Relaxed point defects in Tl10Sr12O17 (C2/m)

Each is one defect in a periodic cell, named by the atoms that it adds and removes. Nearby atoms may have rearranged, and its site needn't be the most stable one. Unless it was free, the lattice is the bulk crystal's, which may come from another functional.

One O vacancy (O50Sr36Tl30, charge +2), loosely relaxed in r2SCAN+rVV10:
116
Lattice="0 10.7502 0 -12.1431 5.3751 -0.1286 4.4977 5.3751 17.4617" pbc="T T T"
O -12.122 5.374 -0.12
O -12.133 8.959 -0.108
O -12.134 12.539 -0.108
Tl -4.415 3.59 0.397
Tl -4.414 7.16 0.396
Tl -4.413 10.749 0.378
Sr -10.535 7.168 0.774
Sr -10.547 10.75 0.774
Sr -10.535 14.329 0.774
O -2.805 5.375 1.318
O -2.811 8.961 1.315
O -2.811 12.538 1.314
O -9.034 5.374 1.728
O -9.05 8.969 1.746
O -9.049 12.53 1.747
Sr -1.316 3.572 2.21
Sr -1.315 7.178 2.211
Sr -1.29 10.75 2.203
Tl -7.427 7.17 2.566
Tl -7.425 10.751 2.564
Tl -7.426 14.332 2.566
O 0.303 1.801 3.141
O 0.304 8.949 3.141
O 0.261 5.375 3.199
Tl -4.169 5.377 3.546
Tl -4.156 8.997 3.496
Tl -4.154 12.505 3.492
Sr -10.265 8.952 3.904
Sr -10.265 12.547 3.903
Sr -10.268 16.125 3.898
O -2.559 10.75 4.424
O -2.57 3.585 4.507
O -2.569 7.164 4.507
O -8.78 7.177 4.871
O -8.772 10.751 4.894
O -8.78 14.323 4.873
Sr -0.99 5.374 5.254
Sr -1.009 8.973 5.313
Sr -1.01 12.525 5.313
Tl -7.226 8.958 5.731
Tl -7.224 12.54 5.73
Tl -7.213 16.124 5.712
O 0.53 10.749 6.316
O 0.433 3.617 6.379
O 0.434 7.133 6.379
Tl -3.854 7.383 6.646
Tl -3.857 14.117 6.648
Tl -3.798 10.75 6.749
Sr -10.019 14.337 7.04
Sr -10.019 17.912 7.038
Sr -10.053 10.75 7.066
O -2.22 8.96 7.447
O -2.221 12.539 7.448
O -8.478 8.962 7.955
O -8.477 12.537 7.953
O -8.484 16.125 7.952
Sr -0.822 10.75 8.476
Sr -0.743 7.297 8.575
Sr -0.743 14.202 8.576
Sr -6.835 10.75 8.846
Sr -6.863 7.161 8.859
Sr -6.864 14.338 8.858
O 0.699 5.374 9.346
O 0.786 8.956 9.348
O 0.786 12.543 9.347
O -5.449 8.947 9.827
O -5.449 12.556 9.826
O -5.454 16.126 9.826
Sr 2.381 3.586 10.314
Sr 2.382 7.165 10.314
Sr 2.363 10.75 10.306
Tl -3.865 7.173 10.505
Tl -3.842 10.753 10.517
Tl -3.865 14.333 10.505
O -8.189 10.75 11.006
O -8.193 14.333 11.011
O -8.194 17.919 11.012
Tl -0.455 5.375 11.69
Tl -0.444 8.968 11.717
Tl -0.444 12.531 11.717
Sr -6.6 8.961 11.999
Sr -6.599 12.538 11.998
Sr -6.604 16.126 11.998
O 1.147 7.171 12.49
O 1.136 10.75 12.494
O 1.146 14.328 12.49
O -5.073 10.749 12.877
O -5.062 14.333 12.855
O -5.063 17.916 12.857
Sr 2.662 5.374 13.435
Sr 2.663 8.961 13.432
Sr 2.663 12.539 13.433
Tl -3.48 8.959 13.744
Tl -3.48 12.535 13.743
Tl -3.479 16.122 13.734
O -7.916 12.546 14.209
O -7.912 16.125 14.209
O -7.916 19.704 14.21
Tl -0.196 7.168 14.769
Tl -0.193 10.749 14.786
Tl -0.194 14.332 14.769
Sr -6.308 10.749 15.108
Sr -6.302 14.334 15.106
Sr -6.303 17.914 15.107
O 1.421 8.957 15.625
O 1.421 12.54 15.625
O 1.419 16.125 15.625
O -4.81 8.954 16.036
O -4.809 12.542 16.036
O -4.819 16.123 16.051
Sr 2.934 7.165 16.558
Sr 2.931 10.749 16.56
Sr 2.932 14.335 16.558
Tl -3.205 10.746 16.902
Tl -3.211 14.33 16.9
Tl -3.211 17.911 16.9

One O vacancy (O50Sr36Tl30, charge +1, atomic moments summing to 0.3 μB), relaxed in r2SCAN+rVV10:
116
Lattice="0 10.7502 0 -12.1431 5.3751 -0.1286 4.4977 5.3751 17.4617" pbc="T T T"
O -12.134 5.375 -0.125
O -12.138 8.96 -0.118
O -12.138 12.539 -0.117
Tl -4.418 3.585 0.414
Tl -4.418 7.169 0.414
Tl -4.416 10.752 0.411
Sr -10.551 7.165 0.776
Sr -10.556 10.749 0.777
Sr -10.551 14.333 0.776
O -2.812 5.376 1.297
O -2.814 8.962 1.292
O -2.814 12.54 1.292
O -9.048 5.374 1.723
O -9.061 8.962 1.735
O -9.062 12.537 1.736
Sr -1.325 3.575 2.21
Sr -1.326 7.177 2.21
Sr -1.314 10.75 2.211
Tl -7.443 7.167 2.576
Tl -7.447 10.751 2.581
Tl -7.443 14.334 2.576
O 0.287 1.796 3.131
O 0.287 8.954 3.131
O 0.256 5.375 3.17
Tl -4.155 5.377 3.571
Tl -4.156 8.974 3.563
Tl -4.157 12.53 3.564
Sr -10.285 8.953 3.902
Sr -10.286 12.546 3.902
Sr -10.29 16.125 3.897
O -2.565 10.751 4.431
O -2.553 3.586 4.456
O -2.554 7.165 4.457
O -8.797 7.17 4.859
O -8.81 10.749 4.863
O -8.796 14.329 4.858
Sr -1.007 5.375 5.274
Sr -1.031 8.968 5.326
Sr -1.031 12.531 5.326
Tl -7.217 8.957 5.701
Tl -7.216 12.539 5.699
Tl -7.219 16.125 5.691
O 0.537 10.75 6.308
O 0.47 3.608 6.355
O 0.472 7.142 6.356
Tl -3.802 7.249 6.739
Tl -3.803 14.247 6.737
Tl -3.805 10.747 6.798
Sr -10.017 14.336 7.04
Sr -10.017 17.912 7.041
Sr -10.033 10.75 7.057
O -2.191 8.954 7.477
O -2.192 12.545 7.477
O -8.467 8.959 7.956
O -8.466 12.541 7.955
O -8.472 16.125 7.951
Sr -0.739 7.267 8.546
Sr -0.811 10.75 8.473
Sr -0.74 14.232 8.547
Sr -6.839 10.75 8.848
Sr -6.855 7.165 8.855
Sr -6.855 14.335 8.855
O 0.74 5.374 9.358
O 0.799 8.957 9.362
O 0.799 12.543 9.362
O -5.448 8.951 9.831
O -5.448 12.55 9.831
O -5.454 16.126 9.829
Sr 2.391 3.587 10.297
Sr 2.392 7.163 10.296
Sr 2.382 10.75 10.292
Tl -3.853 7.17 10.496
Tl -3.843 10.753 10.511
Tl -3.855 14.335 10.496
O -8.185 10.75 11.02
O -8.19 14.331 11.021
O -8.19 17.919 11.022
Tl -0.443 5.376 11.671
Tl -0.438 8.964 11.689
Tl -0.438 12.536 11.69
Sr -6.592 8.959 11.992
Sr -6.593 12.541 11.992
Sr -6.598 16.124 11.989
O 1.154 7.169 12.483
O 1.146 10.749 12.481
O 1.153 14.33 12.483
O -5.079 10.749 12.889
O -5.076 14.334 12.883
O -5.076 17.913 12.884
Sr 2.66 5.375 13.435
Sr 2.661 8.96 13.433
Sr 2.66 12.54 13.433
Tl -3.487 8.955 13.74
Tl -3.487 12.539 13.741
Tl -3.486 16.121 13.735
O -7.916 12.543 14.202
O -7.914 16.125 14.203
O -7.916 19.706 14.202
Tl -0.188 7.165 14.762
Tl -0.187 10.75 14.773
Tl -0.188 14.334 14.762
Sr -6.313 10.748 15.112
Sr -6.312 14.333 15.114
Sr -6.312 17.915 15.114
O 1.418 8.958 15.619
O 1.419 12.541 15.62
O 1.418 16.125 15.618
O -4.818 8.955 16.04
O -4.818 12.541 16.04
O -4.825 16.124 16.052
Sr 2.928 7.166 16.548
Sr 2.928 14.334 16.549
Sr 2.927 10.75 16.551
Tl -3.216 10.746 16.907
Tl -3.22 14.332 16.909
Tl -3.219 17.911 16.909

One Sr vacancy (O51Sr35Tl30, charge -2), loosely relaxed in r2SCAN+rVV10:
116
Lattice="0 10.7502 0 -12.1431 5.3751 -0.1286 4.4977 5.3751 17.4617" pbc="T T T"
Tl -4.404 3.58 0.407
Tl -4.406 7.169 0.408
Tl -4.405 10.751 0.418
Sr -10.559 7.17 0.783
Sr -10.571 10.749 0.803
Sr -10.559 14.327 0.783
O -2.816 5.374 1.262
O -2.816 8.959 1.265
O -2.815 12.539 1.267
O -9.024 5.374 1.662
O -9.074 8.96 1.74
O -9.074 12.537 1.739
Sr -1.336 3.577 2.236
Sr -1.337 7.172 2.236
Sr -1.323 10.749 2.225
Tl -7.448 7.185 2.604
Tl -7.48 10.75 2.627
Tl -7.45 14.313 2.604
O 0.269 1.801 3.082
O 0.259 5.375 3.126
O 0.269 8.947 3.084
Tl -4.151 5.378 3.606
Tl -4.136 8.972 3.652
Tl -4.139 12.531 3.654
Sr -10.346 8.949 3.938
Sr -10.343 12.549 3.937
Sr -10.279 16.125 3.868
O -2.559 3.592 4.408
O -2.558 7.158 4.408
O -2.554 10.751 4.396
O -8.803 7.194 4.838
O -8.802 14.306 4.839
O -8.847 10.749 4.853
Sr -1.075 5.373 5.385
Sr -1.061 9.011 5.413
Sr -1.06 12.489 5.413
Tl -7.256 8.961 5.723
Tl -7.254 12.537 5.722
Tl -7.257 16.126 5.701
O 0.655 10.749 6.051
O 0.513 3.575 6.312
O 0.513 7.174 6.307
Tl -3.855 7.125 6.826
Tl -3.856 14.372 6.826
Tl -3.706 10.748 7.09
Sr -10.073 10.752 7.074
Sr -10.135 14.378 7.073
Sr -10.132 17.868 7.072
O -2.358 8.792 7.413
O -2.356 12.707 7.413
O -2.195 5.374 7.538
O -8.456 12.532 7.948
O -8.457 8.971 7.951
O -8.483 16.123 7.957
Sr -0.839 7.27 8.506
Sr -0.842 14.23 8.509
Sr -6.88 7.162 8.847
Sr -6.809 10.751 8.844
Sr -6.878 14.337 8.85
O 0.812 5.373 9.411
O 0.928 8.822 9.47
O 0.93 12.679 9.468
O -5.452 8.936 9.834
O -5.45 12.566 9.833
O -5.467 16.126 9.83
Sr 2.297 10.751 10.247
Sr 2.421 3.615 10.312
Sr 2.419 7.134 10.308
Tl -3.849 7.161 10.462
Tl -3.763 10.753 10.478
Tl -3.848 14.341 10.463
O -8.157 14.333 11.047
O -8.154 17.914 11.046
O -8.101 10.75 11.063
Tl -0.413 8.988 11.502
Tl -0.412 12.51 11.498
Tl -0.39 5.374 11.609
Sr -6.563 8.957 11.996
Sr -6.561 12.542 11.994
Sr -6.607 16.122 11.98
O 1.187 7.142 12.514
O 1.158 10.749 12.476
O 1.184 14.354 12.514
O -5.069 10.748 12.944
O -5.07 14.343 12.915
O -5.072 17.903 12.914
Sr 2.693 5.372 13.433
Sr 2.667 8.958 13.399
Sr 2.667 12.541 13.398
Tl -3.476 8.952 13.74
Tl -3.477 12.54 13.742
Tl -3.481 16.121 13.726
O -7.898 12.547 14.217
O -7.91 16.125 14.208
O -7.897 19.7 14.218
Tl -0.166 7.167 14.703
Tl -0.185 10.749 14.699
Tl -0.167 14.332 14.704
Sr -6.299 10.749 15.126
Sr -6.309 14.337 15.116
Sr -6.309 17.91 15.118
O 1.431 8.96 15.593
O 1.431 12.539 15.594
O 1.439 16.125 15.611
O -4.821 8.946 16.052
O -4.821 12.551 16.053
O -4.826 16.123 16.069
Sr 2.923 7.173 16.546
Sr 2.921 10.75 16.541
Sr 2.923 14.327 16.546
Tl -3.222 10.746 16.926
Tl -3.232 14.337 16.936
Tl -3.233 17.909 16.935
O -7.637 10.749 17.324
O -7.639 14.337 17.326
O -7.639 17.912 17.326

One Sr vacancy (O51Sr35Tl30, charge -1, atomic moments summing to 0.8 μB), loosely relaxed in r2SCAN+rVV10:
116
Lattice="0 10.7502 0 -12.1431 5.3751 -0.1286 4.4977 5.3751 17.4617" pbc="T T T"
O -12.127 5.373 -0.121
O -12.13 8.962 -0.128
O -12.131 12.536 -0.126
Tl -4.401 3.572 0.383
Tl -4.403 7.173 0.383
Tl -4.4 10.748 0.396
Sr -10.551 7.172 0.783
Sr -10.559 10.748 0.802
Sr -10.549 14.324 0.783
O -2.813 5.373 1.276
O -2.81 8.96 1.278
O -2.808 12.537 1.279
O -9.013 5.373 1.666
O -9.061 8.959 1.752
O -9.06 12.538 1.751
Sr -1.326 3.579 2.221
Sr -1.328 7.169 2.222
Sr -1.324 10.749 2.223
Tl -7.436 7.191 2.6
Tl -7.467 10.749 2.627
Tl -7.432 14.304 2.603
O 0.277 1.792 3.105
O 0.267 5.375 3.136
O 0.279 8.953 3.107
Tl -4.152 5.376 3.556
Tl -4.145 8.964 3.626
Tl -4.144 12.538 3.627
Sr -10.324 8.954 3.93
Sr -10.319 12.542 3.93
Sr -10.245 16.124 3.869
O -2.563 3.587 4.419
O -2.563 7.163 4.423
O -2.568 10.75 4.472
O -8.785 7.213 4.873
O -8.835 10.746 4.877
O -8.785 14.288 4.872
Sr -1.069 5.374 5.366
Sr -1.005 8.989 5.351
Sr -1.008 12.512 5.352
Tl -7.254 16.123 5.72
Tl -7.264 8.963 5.754
Tl -7.259 12.534 5.753
O 0.647 10.749 6.052
O 0.492 3.57 6.32
O 0.493 7.18 6.318
Tl -3.9 7.077 6.755
Tl -3.906 14.422 6.76
Sr -10.084 10.752 7.077
Tl -3.418 10.754 7.078
Sr -10.133 14.375 7.084
Sr -10.134 17.872 7.084
O -2.392 8.819 7.387
O -2.393 12.683 7.387
O -2.227 5.378 7.505
O -8.479 8.971 7.949
O -8.479 12.531 7.952
O -8.497 16.124 7.955
Sr -0.835 7.242 8.502
Sr -0.838 14.256 8.502
Sr -6.897 7.157 8.862
Sr -6.84 10.752 8.866
Sr -6.896 14.341 8.863
O 0.76 5.375 9.397
O 0.889 8.821 9.476
O 0.89 12.68 9.475
O -5.457 8.94 9.817
O -5.456 12.561 9.819
O -5.473 16.126 9.832
Sr 2.398 3.614 10.325
Sr 2.399 7.136 10.324
Sr 2.29 10.75 10.263
Tl -3.861 7.155 10.462
Tl -3.788 10.753 10.511
Tl -3.86 14.346 10.468
O -8.172 14.331 11.042
O -8.173 17.92 11.041
O -8.118 10.75 11.051
Tl -0.435 8.999 11.498
Tl -0.434 12.5 11.496
Tl -0.412 5.375 11.64
Sr -6.571 8.956 11.998
Sr -6.57 12.543 11.999
Sr -6.62 16.125 11.987
O 1.18 7.131 12.528
O 1.151 10.749 12.485
O 1.179 14.368 12.526
O -5.059 10.749 12.922
O -5.072 14.345 12.899
O -5.073 17.904 12.9
Sr 2.695 5.374 13.446
Sr 2.658 8.956 13.406
Sr 2.658 12.544 13.407
Tl -3.467 8.948 13.742
Tl -3.467 12.545 13.748
Tl -3.483 16.122 13.717
O -7.893 12.547 14.219
O -7.914 16.125 14.21
O -7.892 19.701 14.219
Tl -0.167 7.166 14.7
Tl -0.186 10.747 14.694
Tl -0.167 14.332 14.698
Sr -6.291 10.749 15.122
Sr -6.307 14.337 15.113
Sr -6.308 17.908 15.115
O 1.435 8.956 15.605
O 1.433 12.543 15.605
O 1.444 16.124 15.622
O -4.816 8.944 16.053
O -4.816 12.553 16.055
O -4.82 16.123 16.07
Sr 2.924 10.75 16.542
Sr 2.932 7.169 16.552
Sr 2.932 14.329 16.551
Tl -3.211 10.746 16.932
Tl -3.22 14.339 16.922
Tl -3.22 17.907 16.92

One Tl vacancy (O51Sr36Tl29, charge -1), loosely relaxed in r2SCAN+rVV10:
116
Lattice="0 10.7502 0 -12.1431 5.3751 -0.1286 4.4977 5.3751 17.4617" pbc="T T T"
O -12.14 5.375 -0.127
O -12.125 8.955 -0.125
O -12.125 12.55 -0.127
Tl -4.403 3.582 0.382
Tl -4.404 7.172 0.382
Tl -4.406 10.752 0.363
Sr -10.557 7.163 0.781
Sr -10.546 10.753 0.773
Sr -10.557 14.338 0.784
O -2.808 5.377 1.294
O -2.812 8.957 1.284
O -2.813 12.546 1.284
O -9.061 5.377 1.733
O -9.057 8.957 1.716
O -9.055 12.546 1.717
Sr -1.32 3.584 2.212
Sr -1.317 7.169 2.213
Sr -1.331 10.753 2.21
Tl -7.457 7.167 2.585
Tl -7.443 10.752 2.579
Tl -7.456 14.338 2.584
O 0.276 1.789 3.121
O 0.285 5.376 3.114
O 0.275 8.966 3.122
Tl -4.149 5.379 3.585
Tl -4.151 8.962 3.584
Tl -4.151 12.548 3.583
Sr -10.302 8.956 3.905
Sr -10.303 12.548 3.903
Sr -10.308 16.126 3.916
O -2.557 3.586 4.424
O -2.557 7.169 4.423
O -2.565 10.754 4.425
O -8.801 7.165 4.85
O -8.773 10.753 4.797
O -8.801 14.336 4.85
Sr -1.039 5.377 5.337
Sr -1.05 8.962 5.345
Sr -1.049 12.542 5.346
Tl -7.216 8.954 5.7
Tl -7.215 12.548 5.7
Tl -7.229 16.124 5.711
O 0.526 3.572 6.273
O 0.526 7.182 6.272
O 0.525 10.75 6.306
Tl -3.799 7.17 6.836
Tl -3.796 10.748 6.833
Tl -3.8 14.328 6.836
Sr -10.022 10.753 7.011
Sr -10.04 17.923 7.049
Sr -10.038 14.328 7.05
O -2.203 5.375 7.483
O -2.19 8.954 7.5
O -2.192 12.546 7.499
O -8.454 8.956 7.945
O -8.452 12.546 7.945
O -8.474 16.127 7.952
Sr -0.786 7.133 8.518
Sr -0.81 10.753 8.516
Sr -0.789 14.367 8.518
Sr -6.871 7.17 8.861
Sr -6.87 10.75 8.866
Sr -6.87 14.334 8.859
O 0.85 5.373 9.209
O 0.81 8.957 9.369
O 0.813 12.547 9.369
O -5.461 8.953 9.849
O -5.464 12.553 9.85
O -5.462 16.128 9.84
Sr 2.282 3.624 10.334
Sr 2.278 7.13 10.332
Sr 2.359 10.752 10.309
Tl -3.848 7.176 10.498
Tl -3.864 10.756 10.51
Tl -3.848 14.333 10.497
O -8.201 10.754 11.023
O -8.181 14.338 11.018
O -8.182 17.913 11.02
Tl -0.406 8.901 11.675
Tl -0.405 12.601 11.674
Sr -6.638 8.962 11.997
Sr -6.636 12.542 11.999
Sr -6.599 16.126 11.996
O 1.151 10.75 12.504
O 1.203 7.309 12.566
O 1.199 14.195 12.562
O -5.1 10.75 12.887
O -5.09 14.327 12.892
O -5.091 17.925 12.891
Sr 2.549 5.375 13.373
Sr 2.692 8.992 13.442
Sr 2.689 12.513 13.443
Tl -3.501 8.962 13.725
Tl -3.501 12.534 13.723
Tl -3.468 16.125 13.702
O -7.916 12.537 14.219
O -7.859 16.127 14.246
O -7.915 19.715 14.22
Tl -0.181 7.164 14.644
Tl -0.176 14.339 14.645
Tl -0.169 10.75 14.745
Sr -6.331 10.751 15.104
Sr -6.298 14.327 15.115
Sr -6.296 17.924 15.115
O 1.434 8.978 15.631
O 1.433 12.522 15.633
O 1.42 16.129 15.597
O -4.791 16.125 16.026
O -4.818 8.969 16.052
O -4.817 12.533 16.05
Sr 2.914 7.166 16.541
Sr 2.91 14.338 16.538
Sr 2.938 10.751 16.568
Tl -3.226 10.75 16.909
Tl -3.207 14.324 16.91
Tl -3.207 17.924 16.91

One interstitial O atom (O52Sr36Tl30, charge -2), loosely relaxed in r2SCAN+rVV10:
118
Lattice="0 10.7502 0 -12.1431 5.3751 -0.1286 4.4977 5.3751 17.4617" pbc="T T T"
Tl -4.46 3.587 0.398
Tl -4.46 7.174 0.427
Tl -4.458 10.748 0.425
Sr -10.608 7.159 0.772
Sr -10.609 10.758 0.771
Sr -10.596 14.333 0.791
O -2.855 5.386 1.245
O -2.867 8.959 1.25
O -2.854 12.534 1.246
O -9.098 5.375 1.691
O -9.142 8.959 1.664
O -9.098 12.54 1.693
Sr -1.373 3.586 2.184
Sr -1.374 7.182 2.221
Sr -1.376 10.737 2.22
Tl -7.489 14.333 2.645
Tl -7.538 7.185 2.659
Tl -7.535 10.73 2.661
O 0.183 1.75 3.066
O 0.183 5.419 3.064
O 0.233 8.96 3.1
Tl -4.144 5.366 3.606
Tl -4.143 12.558 3.604
Tl -4.183 8.959 3.674
Sr -10.467 8.96 3.842
Sr -10.305 12.539 3.907
Sr -10.304 16.128 3.905
O -2.528 3.585 4.359
O -2.569 7.182 4.442
O -2.57 10.735 4.442
O -9.005 7.295 4.73
O -9.004 10.622 4.731
O -8.781 14.334 4.74
Sr -1.058 5.396 5.349
Sr -1.062 12.521 5.349
Sr -1.018 8.958 5.351
Tl -7.318 8.955 5.607
Tl -6.975 12.489 5.63
Tl -6.977 16.175 5.636
O 0.468 3.581 6.321
O 0.587 7.2 6.291
O 0.587 10.719 6.289
O -6.106 14.33 6.583
Tl -3.73 7.161 6.932
Tl -3.733 10.754 6.931
Tl -3.755 14.334 6.89
Sr -9.995 10.75 6.998
Sr -9.853 14.334 6.992
Sr -9.991 17.915 7.002
O -2.06 5.564 7.55
O -2.141 8.959 7.526
O -2.062 12.352 7.55
O -8.444 8.96 7.957
O -8.468 12.487 8.028
O -8.466 16.179 8.028
Sr -0.676 7.211 8.494
Sr -0.674 10.705 8.492
Sr -0.816 14.333 8.461
Sr -6.811 7.161 8.802
Sr -6.807 10.756 8.8
Sr -6.841 14.332 8.838
O 0.841 5.359 9.41
O 0.924 8.957 9.412
O 0.838 12.555 9.411
O -5.429 8.959 9.843
O -5.417 12.526 9.88
O -5.418 16.143 9.879
Sr 2.411 3.581 10.265
Sr 2.428 7.163 10.302
Sr 2.428 10.754 10.299
Tl -3.815 7.165 10.503
Tl -3.817 10.755 10.504
Tl -3.824 14.337 10.482
O -8.144 10.741 11.043
O -8.143 17.923 11.047
O -8.186 14.334 11.134
Tl -0.409 5.364 11.604
Tl -0.381 8.957 11.628
Tl -0.411 12.553 11.606
Sr -6.579 8.959 11.988
Sr -6.585 12.536 12.011
Sr -6.582 16.127 12.011
O 1.154 7.159 12.506
O 1.152 10.756 12.502
O 1.173 14.333 12.478
O -5.079 10.744 12.939
O -5.083 14.33 12.934
O -5.079 17.921 12.938
Sr 2.677 5.369 13.412
Sr 2.664 8.959 13.427
Sr 2.672 12.546 13.412
Tl -3.49 8.955 13.767
Tl -3.492 12.538 13.764
Tl -3.496 16.122 13.764
O -7.925 12.536 14.22
O -7.924 16.132 14.219
O -7.922 19.706 14.208
Tl -0.208 7.155 14.735
Tl -0.203 10.758 14.736
Tl -0.199 14.329 14.728
Sr -6.335 10.745 15.121
Sr -6.333 14.334 15.129
Sr -6.329 17.919 15.124
O 1.399 8.957 15.607
O 1.406 12.545 15.584
O 1.403 16.122 15.581
O -4.852 12.536 16.049
O -4.847 8.96 16.058
O -4.85 16.129 16.051
Sr 2.894 7.156 16.535
Sr 2.895 10.759 16.535
Sr 2.893 14.337 16.536
Tl -3.248 10.751 16.964
Tl -3.267 14.331 16.973
Tl -3.25 17.917 16.964
O 4.461 8.958 17.434
O 4.461 12.553 17.445
O 4.463 16.116 17.447

One interstitial O atom (O52Sr36Tl30, charge -1, atomic moments summing to 0.8 μB), loosely relaxed in r2SCAN+rVV10:
118
Lattice="0 10.7502 0 -12.1431 5.3751 -0.1286 4.4977 5.3751 17.4617" pbc="T T T"
O -0.035 3.584 0
Tl -4.451 3.586 0.402
Tl -4.452 7.173 0.41
Tl -4.452 10.75 0.41
Sr -10.596 7.158 0.778
Sr -10.596 10.76 0.778
Sr -10.586 14.334 0.786
O -2.852 5.384 1.272
O -2.86 8.96 1.269
O -2.852 12.535 1.272
O -9.087 5.372 1.714
O -9.118 8.959 1.681
O -9.087 12.545 1.715
Sr -1.379 3.584 2.207
Sr -1.361 7.18 2.218
Sr -1.361 10.739 2.218
Tl -7.517 7.184 2.633
Tl -7.515 10.735 2.632
Tl -7.465 14.334 2.621
O 0.198 1.76 3.091
O 0.197 5.407 3.091
O 0.255 8.958 3.117
Tl -4.165 5.383 3.596
Tl -4.173 8.96 3.614
Tl -4.165 12.539 3.595
Sr -10.418 8.958 3.851
Sr -10.287 12.539 3.915
Sr -10.287 16.127 3.914
O -2.554 3.584 4.44
O -2.573 10.742 4.45
O -2.573 7.176 4.451
O -8.957 7.275 4.753
O -8.956 10.64 4.755
O -8.757 14.332 4.809
Sr -1.029 5.395 5.337
Sr -1.024 8.959 5.339
Sr -1.029 12.52 5.335
Tl -7.296 8.955 5.624
Tl -7.026 12.519 5.662
Tl -7.026 16.145 5.661
O 0.487 3.583 6.324
O 0.55 7.176 6.302
O 0.55 10.74 6.303
O -5.786 14.333 6.649
Tl -3.797 10.721 6.847
Tl -3.597 14.332 6.816
Tl -3.796 7.193 6.851
Sr -9.985 10.753 7.004
Sr -9.928 14.332 7.013
Sr -9.984 17.913 7.004
O -2.16 5.443 7.524
O -2.169 8.958 7.498
O -2.16 12.473 7.522
O -8.446 8.958 7.952
O -8.445 12.524 7.983
O -8.445 16.143 7.982
Sr -0.743 7.188 8.483
Sr -0.744 10.728 8.484
Sr -0.756 14.334 8.487
Sr -6.822 7.158 8.83
Sr -6.822 10.758 8.83
Sr -6.795 14.333 8.837
O 0.831 5.369 9.382
O 0.854 8.958 9.377
O 0.831 12.546 9.381
O -5.438 8.959 9.841
O -5.414 12.514 9.884
O -5.415 16.154 9.884
Sr 2.417 3.583 10.278
Sr 2.423 7.17 10.286
Sr 2.423 10.746 10.286
Tl -3.822 7.172 10.516
Tl -3.822 10.749 10.517
Tl -3.834 14.336 10.509
O -8.16 10.746 11.038
O -8.16 17.919 11.038
O -8.21 14.333 11.127
Tl -0.413 5.376 11.625
Tl -0.409 8.958 11.629
Tl -0.413 12.541 11.625
Sr -6.59 8.957 11.989
Sr -6.599 12.548 11.999
Sr -6.6 16.117 12
O 1.149 7.162 12.486
O 1.149 10.754 12.487
O 1.163 14.333 12.474
O -5.088 10.746 12.921
O -5.084 14.332 12.923
O -5.087 17.917 12.921
Sr 2.661 5.374 13.414
Sr 2.648 8.958 13.433
Sr 2.661 12.542 13.413
Tl -3.499 8.955 13.757
Tl -3.5 12.536 13.759
Tl -3.499 16.123 13.759
O -7.931 12.536 14.223
O -7.93 16.13 14.223
O -7.93 19.709 14.208
Tl -0.207 7.161 14.737
Tl -0.208 10.753 14.738
Tl -0.203 14.331 14.732
Sr -6.33 10.746 15.121
Sr -6.335 14.333 15.125
Sr -6.331 17.92 15.121
O 1.39 8.959 15.615
O 1.401 12.543 15.592
O 1.4 16.123 15.592
O -4.841 8.958 16.056
O -4.849 12.539 16.052
O -4.85 16.128 16.051
Sr 2.89 7.164 16.544
Sr 2.891 10.754 16.544
Sr 2.892 14.334 16.543
Tl -3.249 10.751 16.951
Tl -3.26 14.333 16.954
Tl -3.25 17.914 16.951
O 4.466 12.549 17.456
O 4.466 16.119 17.455
